Relaxed structures: Fm-3m TaN(100) on Fm-3m HfO2(111)

6 cells of TaN(100) on 5 of HfO2(111), with [01-1] along [1-21]; the film is strained by −0.6% and −4.3% in the plane and +1.5% along its normal. The learned potential PET-MAD placed the film on the substrate, for up to three pairs of terminations. DFT then relaxed up to 6 Å on each side of the interface, with the rest of the substrate held and the rest of the film rigid, and the same atoms of each slab alone.

The strained slab of Fm-3m TaN(100) alone (36 N and 36 Ta atoms), relaxed in r2SCAN+rVV10:
72
Lattice="0 6.1702 0 -8.9059 -3.0851 0 0 0 25.6" pbc="T T F"
N -7.434 -0.336 6.898
N -4.465 -0.335 6.898
N -1.497 -0.336 6.898
N -7.434 2.75 6.898
N -4.466 2.749 6.897
N -1.496 2.75 6.897
Ta -5.951 -1.88 7.317
Ta -5.95 1.208 7.317
Ta -2.982 1.206 7.317
Ta -0.013 1.207 7.317
Ta -2.982 4.292 7.317
Ta -0.013 4.29 7.317
Ta -7.429 -0.33 9.245
Ta -4.467 -0.334 9.245
Ta -1.492 -0.33 9.245
Ta -7.435 2.751 9.245
Ta -4.46 2.755 9.245
Ta -1.498 2.751 9.245
N -5.95 -1.878 9.504
N -5.946 1.214 9.503
N -2.981 1.208 9.503
N -0.009 1.214 9.504
N -2.977 4.299 9.503
N -0.012 4.293 9.504
N -7.431 -0.328 11.464
N -4.466 -0.334 11.463
N -1.494 -0.328 11.464
N -7.435 2.751 11.464
N -4.462 2.758 11.463
N -1.498 2.751 11.463
Ta -5.952 -1.875 11.841
Ta -5.945 1.214 11.841
Ta -2.983 1.21 11.841
Ta -0.007 1.214 11.841
Ta -2.976 4.299 11.841
Ta -0.015 4.295 11.841
Ta -7.429 -0.334 13.794
Ta -4.46 -0.334 13.794
Ta -1.491 -0.334 13.794
Ta -7.429 2.751 13.794
Ta -4.46 2.751 13.794
Ta -1.491 2.751 13.794
N -5.944 -1.877 14.069
N -5.944 1.208 14.069
N -2.975 1.208 14.069
N -0.006 1.208 14.069
N -2.975 4.293 14.069
N -0.006 4.293 14.069
N -7.428 -0.305 16.054
N -4.46 -0.305 16.054
N -1.491 -0.305 16.054
N -7.428 2.78 16.054
N -4.46 2.78 16.054
N -1.491 2.78 16.054
Ta -5.944 -1.852 16.328
Ta -5.944 1.233 16.328
Ta -2.975 1.233 16.328
Ta -0.006 1.233 16.328
Ta -2.975 4.318 16.328
Ta -0.006 4.318 16.328
Ta -7.424 -0.351 18.267
Ta -4.455 -0.351 18.267
Ta -1.486 -0.351 18.267
Ta -7.424 2.734 18.267
Ta -4.455 2.734 18.267
Ta -1.486 2.734 18.267
N -5.939 -1.892 18.645
N -5.939 1.193 18.645
N -2.971 1.193 18.645
N -0.002 1.193 18.645
N -2.971 4.279 18.645
N -0.002 4.279 18.645
